Relaxed structures from a DFT study of CH3CH2CH2 adsorbed on Al/Ni-terminated NiAl(110)

They can include metastable forms and reference structures, such as a clean host or a free molecule. Learned potentials proposed many of the starting structures, and made any amorphous part.

A slab (Al32C3H7Ni32), relaxed in rev-vdW-DF2 with the first 32 atoms held:
74
Lattice="9.9787 0 0 -3.3262 9.408 0 0 0 25" pbc="T T F"
Ni 0 0 6
Al 2.495 0 6
Ni 4.989 0 6
Al 7.484 0 6
Al -0.832 2.352 6
Ni 1.663 2.352 6
Al 4.158 2.352 6
Ni 6.652 2.352 6
Ni -1.663 4.704 6
Al 0.832 4.704 6
Ni 3.326 4.704 6
Al 5.821 4.704 6
Al -2.495 7.056 6
Ni 0 7.056 6
Al 2.495 7.056 6
Ni 4.989 7.056 6
Al 0.832 1.176 8.037
Ni 3.326 1.176 8.037
Al 5.821 1.176 8.037
Ni 8.316 1.176 8.037
Ni 0 3.528 8.037
Al 2.495 3.528 8.037
Ni 4.989 3.528 8.037
Al 7.484 3.528 8.037
Al -0.832 5.88 8.037
Ni 1.663 5.88 8.037
Al 4.158 5.88 8.037
Ni 6.653 5.88 8.037
Ni -1.663 8.232 8.037
Al 0.832 8.232 8.037
Ni 3.326 8.232 8.037
Al 5.821 8.232 8.037
Ni 1.676 2.347 10.023
Ni 0.014 7.049 10.021
Al 2.503 7.04 10.047
Al -2.474 7.069 10.029
Ni 5.001 7.052 10.013
Ni -3.319 9.404 10.024
Ni 1.656 9.383 10.009
Al 4.159 9.396 10.037
Al -0.819 2.352 10.055
Al 4.178 2.351 10.087
Ni 6.678 2.362 10.08
Al 0.842 4.699 10.05
Ni 3.347 4.685 10.051
Al 5.829 4.685 10.094
Ni 8.305 4.692 10.079
Al -0.827 9.404 10.054
Ni 8.328 1.15 11.941
Ni 6.702 5.985 11.931
Ni 3.321 1.137 11.985
Ni 0.016 3.524 11.976
Ni 1.679 5.862 11.978
Ni -1.649 8.233 11.981
Ni 3.333 8.214 11.968
Al 5.818 1.106 12.085
Ni 4.986 3.5 12.085
Al -0.798 5.885 12.149
Al 4.164 5.902 12.104
Al 0.836 1.17 12.162
Al 2.496 3.503 12.156
Al 0.84 8.21 12.168
Al 5.824 8.245 12.166
Al 7.517 3.507 12.276
H 5.253 3.728 13.942
C 6.386 3.717 14.02
H 6.601 4.737 14.388
H 6.658 1.65 14.679
H 8.921 2.754 14.833
C 6.756 2.674 15.09
C 8.169 2.863 15.633
H 6.032 2.734 15.923
H 8.292 3.867 16.069
H 8.399 2.123 16.414

A slab (Al32C3H7Ni32), relaxed in rev-vdW-DF2 with the first 32 atoms held:
74
Lattice="9.9787 0 0 -3.3262 9.408 0 0 0 25" pbc="T T F"
Ni 0 0 6
Al 2.495 0 6
Ni 4.989 0 6
Al 7.484 0 6
Al -0.832 2.352 6
Ni 1.663 2.352 6
Al 4.158 2.352 6
Ni 6.652 2.352 6
Ni -1.663 4.704 6
Al 0.832 4.704 6
Ni 3.326 4.704 6
Al 5.821 4.704 6
Al -2.495 7.056 6
Ni 0 7.056 6
Al 2.495 7.056 6
Ni 4.989 7.056 6
Al 0.832 1.176 8.037
Ni 3.326 1.176 8.037
Al 5.821 1.176 8.037
Ni 8.316 1.176 8.037
Ni 0 3.528 8.037
Al 2.495 3.528 8.037
Ni 4.989 3.528 8.037
Al 7.484 3.528 8.037
Al -0.832 5.88 8.037
Ni 1.663 5.88 8.037
Al 4.158 5.88 8.037
Ni 6.653 5.88 8.037
Ni -1.663 8.232 8.037
Al 0.832 8.232 8.037
Ni 3.326 8.232 8.037
Al 5.821 8.232 8.037
Ni 6.666 2.349 10.028
Ni -1.637 4.688 10.038
Al 5.837 4.702 10.042
Ni 0.024 7.036 10.038
Al -2.488 7.052 10.047
Ni 5.002 7.057 10.017
Al -0.824 9.394 10.042
Ni 1.671 9.396 10.028
Ni 6.656 9.396 10.017
Al -0.814 2.35 10.083
Al 4.177 2.339 10.052
Ni 1.681 2.356 10.057
Al 0.849 4.692 10.068
Ni 3.328 4.686 10.057
Al 2.502 7.04 10.083
Al 4.163 9.405 10.059
Ni 3.336 1.15 11.962
Ni 8.317 1.151 11.991
Ni -0.001 3.523 12.047
Ni 5.017 3.528 11.962
Ni 1.667 5.882 12.048
Ni 6.655 5.868 11.975
Ni -1.651 8.234 11.975
Ni 3.35 8.239 11.991
Al 0.834 1.135 12.118
Al -0.879 5.913 12.083
Al 4.197 5.892 12.118
Al 5.827 1.171 12.168
Al 2.55 3.489 12.158
Al 7.491 3.513 12.157
Al 0.849 8.231 12.157
Al 5.835 8.222 12.163
C 1.458 4.263 13.804
H 0.4 3.931 13.982
H 1.415 5.371 13.981
H 2.345 2.563 14.857
H 3.358 4.002 14.855
C 2.311 3.663 14.953
C 1.762 4.051 16.325
H 0.73 3.69 16.452
H 1.755 5.145 16.45
H 2.375 3.621 17.131

A slab (Al32C3H7Ni32), relaxed in rev-vdW-DF2 with the first 32 atoms held:
74
Lattice="9.9787 0 0 -3.3262 9.408 0 0 0 25" pbc="T T F"
Ni 0 0 6
Al 2.495 0 6
Ni 4.989 0 6
Al 7.484 0 6
Al -0.832 2.352 6
Ni 1.663 2.352 6
Al 4.158 2.352 6
Ni 6.652 2.352 6
Ni -1.663 4.704 6
Al 0.832 4.704 6
Ni 3.326 4.704 6
Al 5.821 4.704 6
Al -2.495 7.056 6
Ni 0 7.056 6
Al 2.495 7.056 6
Ni 4.989 7.056 6
Al 0.832 1.176 8.037
Ni 3.326 1.176 8.037
Al 5.821 1.176 8.037
Ni 8.316 1.176 8.037
Ni 0 3.528 8.037
Al 2.495 3.528 8.037
Ni 4.989 3.528 8.037
Al 7.484 3.528 8.037
Al -0.832 5.88 8.037
Ni 1.663 5.88 8.037
Al 4.158 5.88 8.037
Ni 6.653 5.88 8.037
Ni -1.663 8.232 8.037
Al 0.832 8.232 8.037
Ni 3.326 8.232 8.037
Al 5.821 8.232 8.037
Ni 0.008 0.025 10.008
Ni 4.981 0.004 10.025
Al 7.482 0.013 10.037
Al 4.138 2.339 10.03
Ni 1.65 2.361 10.022
Ni 6.641 2.357 10.012
Al 9.14 2.368 10.047
Ni -0.012 7.061 10.025
Al 2.49 0.004 10.055
Al 0.822 4.71 10.052
Ni 3.338 4.715 10.077
Al 5.813 4.723 10.091
Ni 8.293 4.724 10.055
Ni 4.962 7.048 10.074
Al 2.481 7.056 10.054
Al 7.462 7.055 10.09
Ni 4.942 3.427 11.931
Ni 3.312 8.257 11.94
Ni 3.314 1.176 11.982
Ni 8.311 1.192 11.967
Ni -0.015 3.545 11.979
Ni 1.65 5.887 11.979
Ni -1.658 8.27 11.987
Al 7.48 3.501 12.105
Ni 6.651 5.895 12.091
Al 5.826 8.299 12.079
Al 0.825 1.197 12.169
Al 5.819 1.164 12.164
Al 2.464 3.526 12.152
Al -0.832 5.904 12.155
Al 0.828 8.238 12.168
Al 4.127 5.906 12.266
C 5.283 5.721 14.002
H 6.415 5.658 13.968
H 5.01 4.723 14.39
H 5.176 7.811 14.621
C 4.933 6.81 15.03
H 3.842 6.827 15.193
H 6.757 6.65 16.208
C 5.666 6.615 16.356
H 5.42 5.64 16.802
H 5.397 7.398 17.081

A slab (Al32C3H7Ni32), relaxed in rev-vdW-DF2 with the first 32 atoms held:
74
Lattice="9.9787 0 0 -3.3262 9.408 0 0 0 25" pbc="T T F"
Ni 0 0 6
Al 2.495 0 6
Ni 4.989 0 6
Al 7.484 0 6
Al -0.832 2.352 6
Ni 1.663 2.352 6
Al 4.158 2.352 6
Ni 6.652 2.352 6
Ni -1.663 4.704 6
Al 0.832 4.704 6
Ni 3.326 4.704 6
Al 5.821 4.704 6
Al -2.495 7.056 6
Ni 0 7.056 6
Al 2.495 7.056 6
Ni 4.989 7.056 6
Al 0.832 1.176 8.037
Ni 3.326 1.176 8.037
Al 5.821 1.176 8.037
Ni 8.316 1.176 8.037
Ni 0 3.528 8.037
Al 2.495 3.528 8.037
Ni 4.989 3.528 8.037
Al 7.484 3.528 8.037
Al -0.832 5.88 8.037
Ni 1.663 5.88 8.037
Al 4.158 5.88 8.037
Ni 6.653 5.88 8.037
Ni -1.663 8.232 8.037
Al 0.832 8.232 8.037
Ni 3.326 8.232 8.037
Al 5.821 8.232 8.037
Ni 4.983 0.013 10.029
Ni 9.968 0.005 10.024
Ni 6.656 2.347 10.047
Ni 3.316 4.709 10.031
Ni 8.296 4.697 10.047
Al -2.493 7.066 10.042
Ni 0.015 7.075 10.016
Ni 4.992 7.051 10.029
Al 4.145 9.392 10.035
Al 2.493 0.016 10.053
Ni 1.628 2.382 10.072
Al 4.146 2.36 10.058
Al 9.14 2.362 10.074
Al 0.81 4.7 10.105
Al 5.807 4.7 10.051
Al 2.498 7.063 10.051
Ni 8.283 1.094 11.941
Ni 6.657 5.879 11.949
Ni 3.327 1.193 11.987
Ni 4.995 3.528 11.991
Ni 1.689 5.929 11.98
Ni -1.657 8.24 11.975
Ni 3.329 8.234 11.984
Al 0.845 1.146 12.114
Ni -0.085 3.476 12.137
Al -0.819 5.926 12.076
Al 5.812 1.176 12.174
Al 2.487 3.55 12.157
Al 7.481 3.532 12.182
Al 4.167 5.88 12.17
Al 5.829 8.207 12.158
Al 0.835 8.252 12.173
C -1.02 3.538 14.021
H 7.906 3.879 14.222
H -0.446 4.394 14.418
H 8.642 1.433 14.47
H 0.277 2.022 14.867
C -0.792 2.298 14.896
C 8.745 2.523 16.342
H 7.67 2.755 16.393
H -0.688 3.365 16.795
H 8.928 1.63 16.958

A slab (Al32C3H7Ni32), relaxed in rev-vdW-DF2 with the first 32 atoms held:
74
Lattice="9.9787 0 0 -3.3262 9.408 0 0 0 25" pbc="T T F"
Ni 0 0 6
Al 2.495 0 6
Ni 4.989 0 6
Al 7.484 0 6
Al -0.832 2.352 6
Ni 1.663 2.352 6
Al 4.158 2.352 6
Ni 6.652 2.352 6
Ni -1.663 4.704 6
Al 0.832 4.704 6
Ni 3.326 4.704 6
Al 5.821 4.704 6
Al -2.495 7.056 6
Ni 0 7.056 6
Al 2.495 7.056 6
Ni 4.989 7.056 6
Al 0.832 1.176 8.037
Ni 3.326 1.176 8.037
Al 5.821 1.176 8.037
Ni 8.316 1.176 8.037
Ni 0 3.528 8.037
Al 2.495 3.528 8.037
Ni 4.989 3.528 8.037
Al 7.484 3.528 8.037
Al -0.832 5.88 8.037
Ni 1.663 5.88 8.037
Al 4.158 5.88 8.037
Ni 6.653 5.88 8.037
Ni -1.663 8.232 8.037
Al 0.832 8.232 8.037
Ni 3.326 8.232 8.037
Al 5.821 8.232 8.037
Ni -1.649 4.696 10.021
Al 0.84 4.688 10.047
Ni 3.338 4.7 10.013
Al 5.841 4.717 10.029
Ni -0.007 7.031 10.008
Al 2.496 7.043 10.037
Ni 4.997 7.051 10.024
Ni -3.314 9.403 10.023
Ni 5.015 0.01 10.08
Al 7.497 0 10.055
Al -0.821 2.346 10.05
Ni 1.684 2.333 10.052
Al 4.166 2.333 10.094
Ni 6.642 2.34 10.079
Al -2.49 7.052 10.053
Al -0.811 9.407 10.087
Ni 5.039 3.632 11.931
Ni 3.339 8.205 11.94
Ni 8.332 1.171 11.976
Ni 0.016 3.509 11.978
Ni 1.67 5.862 11.968
Ni 6.666 5.881 11.981
Ni -1.668 8.193 11.985
Ni 3.323 1.149 12.085
Al 7.517 3.533 12.15
Al 2.501 3.55 12.104
Al 0.829 8.162 12.084
Al 0.833 1.151 12.156
Al -0.823 5.857 12.168
Al 4.161 5.893 12.166
Al 5.825 8.225 12.161
Al 5.853 1.154 12.278
H 3.585 1.376 13.94
C 4.717 1.353 14.021
H 4.941 2.368 14.396
H 1.637 8.686 14.669
H 7.24 0.351 14.833
C 5.073 0.298 15.085
C 6.488 0.467 15.631
H 4.348 0.363 15.917
H 6.623 1.468 16.07
H 3.38 9.13 16.411
